Relaxed structures from a DFT study of P on Si's site at the C core of the basal 90° Shockley partial in SiC (P63mc)

They can include metastable forms and reference structures, such as a clean host or a free molecule. Learned potentials proposed many of the starting structures, and made any amorphous part.

The defect in the dipole's cell (C448PSi447, charge -1), relaxed in r2SCAN:
896
Lattice="19.5527 -20.1928 -1.5565 17.7566 20.1928 1.5522 0 0 12.3107" pbc="T T T"
C 8.888 -5.483 -0.054
C 10.631 -2.955 -0.095
Si 8.855 -2.316 -0.114
C 17.578 -17.964 -0.012
Si 19.371 -17.343 -0.005
C 19.455 -15.449 -0.007
Si 15.94 -14.793 -0.01
Si 21.246 -14.827 -0.007
C 15.97 -12.902 -0.011
C 21.284 -12.922 -0.011
Si 14.206 -12.27 -0.012
Si 19.514 -12.288 -0.011
Si 24.856 -12.316 -0.017
C 14.204 -10.396 -0.014
C 19.521 -10.395 -0.012
C 24.866 -10.401 -0.014
Si 12.428 -9.782 -0.013
Si 17.743 -9.763 -0.013
Si 23.086 -9.758 -0.012
Si 28.434 -9.766 -0.016
C 12.41 -7.907 -0.019
C 17.721 -7.871 -0.014
C 23.077 -7.846 -0.012
C 28.442 -7.834 -0.01
Si 8.884 -7.335 -0.031
Si 14.168 -7.273 -0.016
Si 19.49 -7.24 -0.013
Si 24.859 -7.201 -0.01
Si 30.235 -7.209 -0.017
C 14.125 -5.396 -0.017
C 19.437 -5.35 -0.014
C 24.83 -5.288 -0.006
C 30.26 -5.29 -0.021
Si 5.409 -4.806 -0.01
Si 10.632 -4.83 -0.042
Si 15.869 -4.743 -0.017
Si 21.202 -4.707 -0.014
Si 32.081 -4.691 -0.011
Si 26.62 -4.62 0.029
C 5.49 -2.925 0
C 15.759 -2.854 -0.02
C 21.089 -2.811 -0.017
C 32.161 -2.784 -0.015
Si 3.79 -2.234 0.023
Si 13.972 -2.232 -0.01
Si 19.268 -2.196 -0.015
Si 24.644 -2.116 0.008
Si 30.375 -2.108 -0.029
C 13.782 -0.357 0.009
C 19.067 -0.312 -0.012
C 36.006 -0.304 -0.002
C 26.565 -2.685 0.089
C 4.044 -0.349 0.082
Si 5.971 0.215 0.138
Si 27.173 0.538 0.368
Si 9.3 0.204 1.29
C 8.061 -3.069 1.425
Si 25.083 0.535 1.399
C 20.229 -17.98 1.538
C 22.12 -15.467 1.534
C 16.806 -15.43 1.528
Si 23.924 -14.857 1.527
Si 18.585 -14.808 1.529
C 13.326 -12.879 1.528
C 18.623 -12.911 1.528
C 23.955 -12.942 1.524
Si 16.857 -12.279 1.527
Si 22.181 -12.298 1.527
C 11.549 -10.405 1.526
C 16.859 -10.395 1.525
C 22.192 -10.395 1.527
C 27.541 -10.412 1.523
Si 9.773 -9.799 1.524
Si 15.084 -9.77 1.525
Si 20.41 -9.762 1.527
Si 25.762 -9.758 1.525
C 9.763 -7.935 1.514
C 15.061 -7.887 1.521
C 20.392 -7.862 1.526
C 25.763 -7.834 1.528
Si 11.521 -7.302 1.518
Si 16.823 -7.252 1.524
Si 22.168 -7.227 1.527
Si 27.55 -7.191 1.533
C 6.249 -5.465 1.528
C 11.494 -5.432 1.511
C 16.77 -5.367 1.523
C 22.12 -5.331 1.527
C 27.557 -5.27 1.545
Si 8.022 -4.888 1.485
Si 13.232 -4.769 1.52
Si 18.525 -4.724 1.524
Si 23.893 -4.677 1.53
Si 29.385 -4.658 1.532
C 13.15 -2.883 1.524
C 18.409 -2.832 1.522
C 23.778 -2.782 1.531
C 29.454 -2.76 1.532
Si 11.373 -2.269 1.507
Si 16.602 -2.212 1.525
Si 21.941 -2.175 1.526
Si 33.116 -2.174 1.528
C 16.399 -0.329 1.542
C 21.701 -0.293 1.523
C 33.357 -0.281 1.502
Si 19.901 0.329 1.53
Si 35.16 0.336 1.527
Si 29.926 0.395 1.524
C 8.96 2.108 1.464
C 14.384 2.177 1.535
C 19.732 2.221 1.532
C 24.915 2.387 1.547
Si 10.745 2.739 1.509
Si 16.153 2.819 1.533
Si 21.473 2.866 1.533
Si 31.858 2.896 1.544
C 5.251 4.69 1.542
C 10.692 4.651 1.525
C 16.071 4.711 1.535
C 21.4 4.75 1.541
C 31.921 4.782 1.543
Si 7.061 5.298 1.514
Si 12.469 5.307 1.531
Si 17.839 5.354 1.537
Si 23.15 5.405 1.549
Si 28.428 5.461 1.548
C 7.079 7.225 1.529
C 12.446 7.222 1.536
C 17.8 7.249 1.54
C 23.121 7.284 1.546
C 28.427 7.326 1.542
Si 10.655 7.846 1.534
Si 16.013 7.866 1.539
Si 21.343 7.888 1.543
Si 26.652 7.92 1.548
C 10.659 9.768 1.54
C 16.007 9.762 1.542
C 21.329 9.765 1.543
C 26.645 9.78 1.54
Si 14.229 10.399 1.542
Si 19.558 10.396 1.543
Si 24.869 10.39 1.542
C 14.251 12.306 1.546
C 19.571 12.286 1.546
C 24.868 12.257 1.54
Si 16.04 12.928 1.547
Si 21.347 12.901 1.546
C 21.388 14.78 1.55
C 2.884 -2.873 1.553
Si 6.374 -2.362 1.555
Si 27.662 -2.094 1.606
C 11.124 -0.407 1.56
C 1.337 -0.318 1.558
Si 3.152 0.297 1.574
Si 14.566 0.284 1.556
C 3.353 2.191 1.559
C 30.083 2.29 1.558
Si 5.189 2.781 1.554
Si 26.665 2.993 1.6
C 26.668 4.848 1.572
C 16.094 14.822 1.551
Si 17.891 15.449 1.554
C 18.001 17.345 1.561
Si 16.255 17.994 1.556
C 28.156 -0.239 1.736
C 6.719 -0.535 1.823
C 8.253 -0.535 2.598
Si 8.793 -2.355 2.943
C 8.878 -5.491 3.039
Si 10.609 -4.821 3.047
C 10.566 -2.934 3.043
Si 24.686 -2.121 3.04
C 24.418 -0.237 2.996
C 30.818 -0.249 3.014
Si 22.562 0.36 3.041
Si 7.943 2.718 2.995
C 7.953 4.643 3.039
C 17.572 -17.963 3.067
Si 19.366 -17.341 3.072
C 19.451 -15.447 3.069
Si 15.95 -14.779 3.068
Si 21.242 -14.824 3.069
C 15.976 -12.894 3.067
C 21.282 -12.92 3.066
Si 14.208 -12.272 3.068
Si 19.512 -12.288 3.067
Si 24.857 -12.315 3.061
C 14.205 -10.398 3.065
C 19.52 -10.395 3.066
C 24.867 -10.401 3.064
Si 12.43 -9.784 3.061
Si 17.742 -9.764 3.065
Si 23.086 -9.758 3.065
Si 28.433 -9.765 3.064
C 12.413 -7.913 3.053
C 17.719 -7.872 3.063
C 23.077 -7.846 3.065
C 28.442 -7.833 3.073
Si 8.882 -7.341 3.055
Si 14.169 -7.274 3.057
Si 19.489 -7.241 3.064
Si 24.86 -7.202 3.067
Si 30.235 -7.209 3.075
C 14.127 -5.398 3.054
C 19.435 -5.351 3.063
C 24.833 -5.291 3.066
C 30.262 -5.291 3.083
Si 5.406 -4.819 3.078
Si 15.87 -4.741 3.061
Si 21.2 -4.708 3.064
Si 32.087 -4.699 3.075
Si 26.623 -4.623 3.074
C 5.487 -2.947 3.098
C 15.766 -2.85 3.063
C 21.082 -2.816 3.063
C 32.18 -2.803 3.079
C 26.574 -2.69 3.076
Si 3.781 -2.249 3.094
Si 13.97 -2.239 3.068
Si 19.263 -2.198 3.062
Si 30.412 -2.112 3.07
C 3.958 -0.352 3.126
C 13.704 -0.362 3.117
C 19.056 -0.315 3.06
C 35.995 -0.302 3.078
Si 11.814 0.22 3.147
Si 0.5 0.32 3.098
Si 17.254 0.312 3.067
Si 32.562 0.361 3.052
C 6.065 2.127 3.088
C 11.667 2.12 3.079
C 17.077 2.205 3.068
C 22.36 2.247 3.074
C 32.709 2.256 3.077
C 27.529 2.378 3.146
Si 2.489 2.826 3.099
Si 13.454 2.778 3.076
Si 18.829 2.843 3.069
Si 24.075 2.931 3.097
Si 34.485 2.872 3.078
Si 29.278 3.001 3.092
C 13.38 4.679 3.073
C 18.745 4.73 3.074
C 24.034 4.802 3.098
C 29.301 4.854 3.082
Si 9.761 5.27 3.062
Si 15.158 5.332 3.075
Si 20.503 5.374 3.078
Si 25.785 5.447 3.106
Si 31.071 5.44 3.082
C 9.76 7.204 3.073
C 15.124 7.237 3.078
C 20.466 7.262 3.081
C 25.772 7.313 3.091
Si 7.979 7.856 3.071
Si 13.333 7.856 3.077
Si 18.684 7.878 3.079
Si 23.996 7.906 3.085
Si 29.311 7.924 3.082
C 13.333 9.764 3.081
C 18.673 9.764 3.081
C 23.984 9.772 3.081
Si 11.553 10.414 3.08
Si 16.899 10.398 3.081
Si 22.211 10.391 3.082
C 11.568 12.341 3.084
C 16.918 12.296 3.085
C 22.214 12.267 3.084
Si 13.366 12.948 3.084
Si 18.699 12.918 3.086
Si 23.987 12.868 3.08
C 13.41 14.85 3.086
C 18.751 14.806 3.091
Si 20.538 15.428 3.092
Si 15.221 15.466 3.089
C 15.325 17.365 3.092
Si 18.91 17.979 3.102
Si 5.754 0.233 3.185
Si 27.877 0.566 3.441
Si 8.316 0.206 4.354
C 8.054 -3.013 4.532
Si 29.97 0.542 4.472
C 8.793 2.079 4.528
C 20.225 -17.977 4.61
Si 22.035 -17.359 4.617
C 22.117 -15.463 4.608
C 16.804 -15.433 4.607
Si 23.92 -14.851 4.603
Si 18.585 -14.809 4.609
C 13.324 -12.886 4.606
C 18.623 -12.911 4.607
C 23.953 -12.938 4.6
Si 16.857 -12.278 4.607
Si 22.179 -12.297 4.604
C 11.552 -10.405 4.602
C 16.859 -10.394 4.605
C 22.191 -10.395 4.604
C 27.54 -10.413 4.601
Si 9.774 -9.806 4.602
Si 15.083 -9.769 4.603
Si 20.41 -9.761 4.604
Si 25.762 -9.758 4.603
C 9.766 -7.946 4.591
C 15.06 -7.885 4.599
C 20.393 -7.86 4.603
C 25.761 -7.832 4.607
Si 11.525 -7.315 4.589
Si 16.822 -7.252 4.601
Si 22.171 -7.224 4.604
Si 27.545 -7.182 4.612
C 6.255 -5.466 4.609
C 11.505 -5.453 4.579
C 16.77 -5.368 4.6
C 22.127 -5.326 4.603
C 27.535 -5.246 4.624
Si 8.018 -4.868 4.573
Si 13.244 -4.79 4.596
Si 18.525 -4.725 4.602
Si 23.905 -4.67 4.603
Si 29.339 -4.607 4.608
C 2.885 -2.868 4.634
C 13.178 -2.912 4.6
C 18.414 -2.833 4.601
C 23.813 -2.767 4.594
C 29.337 -2.632 4.605
Si 11.407 -2.358 4.616
Si 6.371 -2.299 4.634
Si 16.613 -2.214 4.601
Si 21.953 -2.173 4.595
Si 33.126 -2.175 4.61
C 1.348 -0.318 4.648
C 16.419 -0.329 4.604
C 21.705 -0.293 4.569
C 33.356 -0.282 4.607
Si 14.605 0.289 4.612
Si 19.906 0.328 4.586
Si 35.154 0.337 4.618
Si 25.123 0.387 4.596
C 3.363 2.188 4.644
C 14.408 2.182 4.606
C 19.729 2.221 4.605
C 24.962 2.285 4.629
C 30.142 2.392 4.621
Si 10.684 2.676 4.595
Si 5.203 2.778 4.642
Si 16.168 2.824 4.607
Si 21.468 2.866 4.61
Si 31.892 2.938 4.618
C 10.657 4.616 4.607
C 5.255 4.687 4.624
C 16.078 4.715 4.612
C 21.398 4.752 4.617
C 26.665 4.835 4.648
C 31.941 4.811 4.619
Si 7.065 5.291 4.597
Si 12.454 5.291 4.609
Si 17.844 5.356 4.614
Si 23.144 5.418 4.625
Si 28.428 5.451 4.631
C 7.081 7.221 4.609
C 12.437 7.213 4.614
C 17.803 7.252 4.618
C 23.117 7.291 4.623
C 28.428 7.319 4.623
Si 10.653 7.849 4.612
Si 16.015 7.869 4.616
Si 21.341 7.891 4.621
Si 26.653 7.918 4.626
C 10.658 9.77 4.618
C 16.008 9.764 4.619
C 21.328 9.766 4.621
C 26.645 9.777 4.617
Si 14.23 10.402 4.619
Si 19.557 10.396 4.621
Si 24.868 10.386 4.62
C 14.25 12.31 4.623
C 19.569 12.285 4.625
C 24.866 12.253 4.618
Si 16.04 12.929 4.624
Si 21.345 12.897 4.624
C 16.093 14.823 4.628
C 21.384 14.775 4.63
Si 17.891 15.45 4.631
C 17.999 17.348 4.639
Si 16.251 17.994 4.633
Si 27.382 -2.065 4.672
C 6.567 -0.404 4.739
Si 3.171 0.296 4.679
Si 26.671 2.975 4.674
C 11.018 -0.532 4.814
C 26.898 -0.233 4.797
C 9.478 -0.554 5.552
Si 8.973 -2.381 5.998
C 17.576 -17.964 6.144
C 19.454 -15.448 6.148
Si 15.94 -14.793 6.145
Si 21.245 -14.825 6.149
C 15.97 -12.902 6.144
C 21.284 -12.921 6.145
Si 14.207 -12.271 6.143
Si 19.513 -12.288 6.145
Si 24.855 -12.315 6.139
C 14.205 -10.397 6.142
C 19.521 -10.395 6.143
C 24.866 -10.401 6.142
Si 12.429 -9.784 6.141
Si 17.743 -9.763 6.142
Si 23.085 -9.758 6.143
Si 28.434 -9.766 6.14
C 12.411 -7.91 6.136
C 17.72 -7.871 6.14
C 23.077 -7.846 6.144
C 28.442 -7.834 6.146
Si 8.883 -7.35 6.127
Si 14.17 -7.276 6.139
Si 19.49 -7.24 6.142
Si 24.859 -7.201 6.145
Si 30.235 -7.209 6.138
C 8.89 -5.505 6.106
C 14.13 -5.401 6.139
C 19.437 -5.351 6.14
C 24.83 -5.287 6.149
C 30.26 -5.29 6.134
Si 10.642 -4.883 6.136
Si 5.408 -4.811 6.147
Si 15.874 -4.744 6.14
Si 21.203 -4.707 6.141
Si 32.08 -4.691 6.144
C 15.778 -2.855 6.142
C 21.091 -2.812 6.137
C 32.161 -2.784 6.14
Si 13.993 -2.246 6.139
Si 19.271 -2.197 6.138
Si 30.374 -2.108 6.126
C 19.079 -0.312 6.134
C 24.239 -0.262 6.099
C 30.64 -0.216 6.079
Si 17.271 0.313 6.138
Si 22.496 0.35 6.122
Si 32.495 0.372 6.125
C 11.701 2.121 6.129
C 17.082 2.205 6.146
C 22.351 2.246 6.145
Si 7.958 2.716 6.112
Si 13.475 2.793 6.138
Si 18.834 2.842 6.148
C 7.96 4.643 6.136
C 13.388 4.689 6.147
Si 9.762 5.275 6.145
Si 15.164 5.337 6.149
Si 7.979 7.857 6.15
Si 19.37 -17.343 6.151
Si 26.62 -4.62 6.184
C 10.655 -3.055 6.151
C 5.488 -2.929 6.159
C 26.565 -2.685 6.244
Si 3.787 -2.239 6.18
Si 24.644 -2.117 6.163
C 13.806 -0.362 6.151
C 4.037 -0.346 6.241
C 36 -0.304 6.151
Si 12.002 0.228 6.19
Si 0.487 0.323 6.17
C 6.096 2.141 6.201
C 32.697 2.258 6.156
C 27.517 2.355 6.225
Si 24.069 2.935 6.151
Si 29.27 2.949 6.175
Si 34.481 2.869 6.16
C 18.748 4.73 6.153
C 24.031 4.804 6.157
C 29.295 4.822 6.168
Si 20.505 5.374 6.156
Si 25.785 5.445 6.18
Si 31.065 5.428 6.16
C 9.761 7.207 6.151
C 15.127 7.24 6.154
C 20.467 7.262 6.159
C 25.772 7.311 6.167
Si 13.335 7.856 6.152
Si 18.685 7.878 6.158
Si 23.995 7.904 6.163
Si 29.312 7.925 6.159
C 13.335 9.763 6.156
C 18.673 9.765 6.16
C 23.984 9.769 6.16
Si 11.555 10.41 6.158
Si 16.899 10.398 6.16
Si 22.211 10.39 6.16
C 11.574 12.329 6.162
C 16.917 12.296 6.163
C 22.216 12.268 6.162
Si 13.368 12.946 6.164
Si 18.699 12.918 6.164
Si 23.99 12.866 6.159
C 13.416 14.846 6.168
C 18.75 14.807 6.169
Si 20.537 15.43 6.171
Si 15.223 15.465 6.168
C 15.33 17.363 6.172
Si 18.909 17.979 6.182
Si 5.921 0.242 6.314
Si 27.173 0.538 6.524
Si 9.427 0.198 7.403
Si 8.032 -4.87 7.627
C 8.087 -3.025 7.553
Si 25.082 0.535 7.555
C 8.98 2.09 7.587
C 20.228 -17.981 7.693
C 22.119 -15.467 7.69
C 16.806 -15.431 7.684
Si 23.923 -14.857 7.686
Si 18.586 -14.808 7.685
C 13.327 -12.879 7.683
C 18.623 -12.911 7.683
C 23.954 -12.942 7.681
Si 16.858 -12.279 7.682
Si 22.18 -12.298 7.683
C 11.55 -10.406 7.682
C 16.86 -10.395 7.681
C 22.191 -10.395 7.682
C 27.541 -10.413 7.679
Si 9.773 -9.803 7.682
Si 15.084 -9.772 7.681
Si 20.41 -9.762 7.682
Si 25.762 -9.759 7.681
C 9.765 -7.939 7.673
C 15.062 -7.888 7.678
C 20.392 -7.862 7.681
C 25.763 -7.834 7.684
Si 11.528 -7.317 7.683
Si 16.824 -7.254 7.68
Si 22.168 -7.227 7.682
Si 27.55 -7.191 7.689
C 6.258 -5.456 7.681
C 11.509 -5.456 7.686
C 16.774 -5.369 7.679
C 22.12 -5.332 7.682
C 27.557 -5.27 7.701
Si 13.243 -4.78 7.677
Si 18.529 -4.725 7.68
Si 23.893 -4.677 7.685
Si 29.385 -4.658 7.687
C 2.876 -2.875 7.703
C 13.177 -2.893 7.682
C 18.419 -2.834 7.679
C 23.779 -2.783 7.687
C 29.454 -2.76 7.688
Si 6.379 -2.354 7.703
Si 11.413 -2.294 7.671
Si 16.619 -2.213 7.681
Si 21.942 -2.175 7.682
Si 33.115 -2.174 7.684
C 11.201 -0.422 7.712
C 1.322 -0.317 7.707
C 16.443 -0.329 7.676
C 21.701 -0.293 7.678
C 33.356 -0.281 7.657
Si 3.127 0.303 7.725
Si 14.639 0.292 7.684
Si 19.903 0.328 7.684
Si 35.157 0.336 7.682
Si 29.926 0.395 7.679
C 3.345 2.196 7.711
C 14.405 2.184 7.68
C 19.732 2.22 7.688
C 30.084 2.29 7.713
C 24.914 2.387 7.703
Si 10.769 2.746 7.668
Si 5.18 2.798 7.71
Si 16.167 2.826 7.685
Si 21.474 2.865 7.689
Si 31.859 2.895 7.7
C 5.247 4.7 7.697
C 10.695 4.655 7.682
C 16.077 4.716 7.689
C 21.401 4.75 7.696
C 26.668 4.848 7.728
C 31.922 4.782 7.699
Si 7.06 5.298 7.674
Si 12.474 5.311 7.688
Si 17.844 5.357 7.692
Si 23.15 5.405 7.704
Si 28.428 5.461 7.703
C 7.079 7.225 7.686
C 12.446 7.224 7.692
C 17.802 7.252 7.695
C 23.121 7.283 7.703
C 28.428 7.326 7.698
Si 10.655 7.847 7.692
Si 16.015 7.869 7.695
Si 21.344 7.888 7.699
Si 26.652 7.918 7.704
C 10.659 9.769 7.696
C 16.008 9.764 7.698
C 21.33 9.765 7.699
C 26.645 9.778 7.697
Si 14.229 10.399 7.698
Si 19.558 10.396 7.699
Si 24.868 10.385 7.698
C 24.866 12.25 7.696
C 14.251 12.307 7.702
C 19.571 12.286 7.702
Si 16.039 12.928 7.703
Si 21.347 12.899 7.702
C 16.093 14.822 7.707
C 21.387 14.778 7.706
Si 17.889 15.449 7.709
C 17.996 17.344 7.715
Si 16.251 17.994 7.71
Si 27.662 -2.094 7.761
Si 26.665 2.993 7.755
C 6.749 -0.521 7.929
C 28.156 -0.239 7.892
C 8.292 -0.522 8.675
Si 8.808 -2.329 9.104
Si 7.949 2.691 9.149
C 17.573 -17.964 9.224
Si 19.367 -17.342 9.229
C 19.452 -15.448 9.226
Si 15.951 -14.78 9.223
Si 21.243 -14.825 9.226
C 15.977 -12.894 9.223
C 21.282 -12.921 9.223
Si 14.209 -12.273 9.223
Si 19.512 -12.288 9.223
Si 24.858 -12.319 9.217
C 14.206 -10.399 9.221
C 19.52 -10.395 9.221
C 24.868 -10.403 9.22
Si 12.431 -9.788 9.22
Si 17.742 -9.765 9.22
Si 23.086 -9.76 9.221
Si 28.434 -9.766 9.22
C 12.417 -7.919 9.217
C 17.72 -7.872 9.219
C 23.077 -7.847 9.221
C 28.442 -7.834 9.229
Si 8.883 -7.33 9.208
Si 14.172 -7.277 9.216
Si 19.49 -7.241 9.22
Si 24.86 -7.202 9.222
Si 30.235 -7.209 9.23
C 8.882 -5.469 9.188
C 14.133 -5.4 9.214
C 19.436 -5.352 9.22
C 24.833 -5.291 9.222
C 30.262 -5.291 9.239
Si 5.405 -4.814 9.228
Si 10.623 -4.825 9.211
Si 15.876 -4.744 9.219
Si 21.201 -4.709 9.22
Si 32.087 -4.699 9.23
Si 26.623 -4.623 9.229
C 5.48 -2.944 9.234
C 10.603 -2.916 9.244
C 15.775 -2.855 9.224
C 21.084 -2.817 9.219
C 32.181 -2.803 9.235
C 26.573 -2.689 9.232
Si 3.774 -2.246 9.239
Si 13.994 -2.227 9.213
Si 19.267 -2.199 9.221
Si 24.685 -2.121 9.196
Si 30.412 -2.112 9.225
C 13.825 -0.35 9.208
C 19.06 -0.315 9.217
C 35.992 -0.302 9.234
C 24.416 -0.237 9.152
C 30.818 -0.249 9.17
Si 17.261 0.311 9.223
Si 22.56 0.36 9.198
Si 32.562 0.361 9.209
C 6.061 2.132 9.225
C 11.697 2.109 9.22
C 17.079 2.205 9.224
C 22.359 2.247 9.231
C 32.709 2.256 9.233
Si 13.469 2.782 9.227
Si 18.83 2.843 9.225
Si 34.485 2.871 9.234
Si 29.278 3.001 9.248
C 7.957 4.628 9.19
C 13.388 4.682 9.226
C 18.746 4.731 9.23
C 29.302 4.853 9.238
Si 9.762 5.265 9.22
Si 15.162 5.335 9.23
Si 20.504 5.374 9.234
Si 31.072 5.439 9.237
C 9.76 7.201 9.228
C 15.126 7.239 9.233
C 20.466 7.262 9.237
C 25.772 7.313 9.247
Si 7.98 7.855 9.227
Si 13.334 7.855 9.234
Si 18.685 7.878 9.235
Si 23.996 7.906 9.242
Si 29.312 7.923 9.238
C 13.333 9.764 9.237
C 18.673 9.764 9.237
C 23.985 9.771 9.238
Si 11.553 10.414 9.236
Si 16.899 10.398 9.238
Si 22.212 10.392 9.238
C 11.568 12.341 9.24
C 16.918 12.296 9.241
C 22.217 12.27 9.24
Si 13.366 12.948 9.24
Si 18.699 12.917 9.242
Si 23.991 12.872 9.235
C 13.41 14.85 9.241
C 18.749 14.805 9.246
Si 20.535 15.427 9.246
Si 15.22 15.466 9.245
C 15.324 17.365 9.247
C 3.934 -0.35 9.253
Si 5.727 0.245 9.287
Si 11.976 0.207 9.253
Si 0.497 0.32 9.254
C 27.528 2.378 9.302
Si 2.488 2.826 9.256
Si 24.074 2.93 9.253
C 24.034 4.802 9.254
Si 25.785 5.447 9.262
Si 18.903 17.979 9.254
Si 27.877 0.566 9.597
Si 8.298 0.18 10.57
Si 29.97 0.542 10.628
C 9.765 -7.938 10.745
Si 11.525 -7.312 10.748
C 11.504 -5.447 10.739
Si 8.014 -4.844 10.723
Si 13.24 -4.792 10.749
C 8.04 -2.993 10.67
C 13.125 -2.906 10.745
P 11.41 -2.262 10.737
C 11.332 -0.561 10.739
C 21.701 -0.293 10.728
Si 19.9 0.328 10.748
C 8.801 2.058 10.683
Si 10.684 2.644 10.737
C 20.229 -17.979 10.767
C 22.12 -15.467 10.764
C 16.804 -15.433 10.763
Si 23.924 -14.858 10.758
Si 18.585 -14.81 10.765
C 13.323 -12.885 10.762
C 18.623 -12.912 10.762
C 23.954 -12.942 10.756
Si 16.858 -12.279 10.762
Si 22.181 -12.299 10.76
C 11.55 -10.405 10.759
C 16.859 -10.395 10.761
C 22.192 -10.396 10.76
C 27.54 -10.415 10.755
Si 9.773 -9.801 10.757
Si 15.084 -9.769 10.759
Si 20.411 -9.762 10.76
Si 25.762 -9.759 10.758
C 15.062 -7.886 10.757
C 20.394 -7.86 10.759
C 25.762 -7.833 10.762
Si 16.824 -7.253 10.758
Si 22.171 -7.224 10.76
Si 27.545 -7.182 10.767
C 6.255 -5.458 10.76
C 16.772 -5.369 10.758
C 22.127 -5.326 10.759
C 27.535 -5.246 10.779
Si 18.527 -4.725 10.759
Si 23.905 -4.67 10.759
Si 29.339 -4.607 10.764
C 2.887 -2.866 10.785
C 18.414 -2.834 10.759
C 23.812 -2.767 10.75
C 29.337 -2.632 10.76
Si 6.353 -2.281 10.766
Si 16.614 -2.212 10.761
Si 21.953 -2.173 10.752
Si 33.126 -2.175 10.766
Si 27.382 -2.065 10.827
C 6.484 -0.399 10.798
C 1.351 -0.318 10.8
C 16.426 -0.33 10.766
C 33.357 -0.282 10.764
Si 3.18 0.29 10.831
Si 14.611 0.284 10.77
Si 35.156 0.337 10.776
Si 25.123 0.387 10.751
C 3.367 2.184 10.796
C 14.406 2.178 10.764
C 19.726 2.22 10.763
C 24.962 2.285 10.784
C 30.142 2.392 10.776
Si 5.21 2.766 10.796
Si 16.165 2.822 10.765
Si 21.466 2.865 10.767
Si 31.892 2.938 10.774
Si 26.671 2.975 10.829
C 10.659 4.602 10.756
C 5.258 4.679 10.779
C 16.077 4.713 10.768
C 21.398 4.751 10.773
C 26.665 4.835 10.804
C 31.941 4.811 10.775
Si 7.069 5.279 10.751
Si 12.452 5.283 10.763
Si 17.843 5.355 10.77
Si 23.143 5.418 10.781
Si 28.428 5.451 10.786
C 7.082 7.215 10.762
C 12.437 7.209 10.769
C 17.802 7.251 10.773
C 23.117 7.292 10.78
C 28.428 7.319 10.779
Si 10.653 7.846 10.768
Si 16.015 7.868 10.773
Si 21.341 7.891 10.776
Si 26.653 7.918 10.783
C 10.659 9.768 10.773
C 16.008 9.763 10.775
C 21.328 9.767 10.777
C 26.645 9.778 10.774
Si 14.23 10.401 10.775
Si 19.557 10.397 10.777
Si 24.87 10.39 10.775
C 14.25 12.309 10.778
C 19.57 12.285 10.78
C 24.869 12.259 10.773
Si 16.04 12.929 10.78
Si 21.346 12.899 10.78
C 16.093 14.823 10.783
C 21.384 14.776 10.783
Si 17.89 15.451 10.786
C 17.998 17.348 10.793
Si 16.25 17.994 10.789
C 26.897 -0.233 10.952
C 8.831 -0.549 12.086
C 30.64 -0.216 12.234
C 24.238 -0.262 12.255
Si 11.93 0.199 12.289
Si 0.498 0.32 12.328
Si 17.25 0.311 12.309
Si 22.495 0.35 12.278
Si 32.495 0.372 12.281
C 11.679 2.103 12.276
C 17.075 2.204 12.307
C 22.351 2.246 12.301
C 32.698 2.258 12.312
Si 7.962 2.697 12.27
Si 2.489 2.828 12.328
Si 13.456 2.776 12.292
Si 18.829 2.84 12.306
Si 24.069 2.935 12.306
Si 29.27 2.949 12.33
Si 34.481 2.868 12.316
C 7.962 4.634 12.289
C 13.382 4.677 12.302
C 18.745 4.728 12.309
C 24.031 4.804 12.312
C 29.295 4.822 12.324
Si 9.763 5.266 12.294
Si 15.158 5.331 12.304
Si 20.503 5.373 12.312
Si 25.785 5.445 12.335
Si 31.065 5.428 12.315
C 9.761 7.202 12.304
C 15.125 7.236 12.309
C 20.466 7.261 12.314
C 25.771 7.312 12.323
Si 7.98 7.853 12.303
Si 13.334 7.853 12.307
Si 18.684 7.877 12.313
Si 23.996 7.906 12.318
Si 29.311 7.925 12.315
C 13.334 9.761 12.311
C 18.673 9.764 12.315
C 23.985 9.773 12.315
Si 11.556 10.409 12.313
Si 16.898 10.398 12.315
Si 22.212 10.393 12.315
C 11.574 12.329 12.318
C 16.918 12.296 12.318
C 22.217 12.271 12.317
Si 13.369 12.946 12.319
Si 18.699 12.919 12.319
Si 23.991 12.873 12.314
C 13.416 14.846 12.323
C 18.751 14.808 12.323
Si 20.539 15.432 12.325
Si 15.224 15.465 12.324
C 15.331 17.363 12.328
Si 18.911 17.98 12.336
C 6.107 2.126 12.353
C 27.517 2.355 12.38
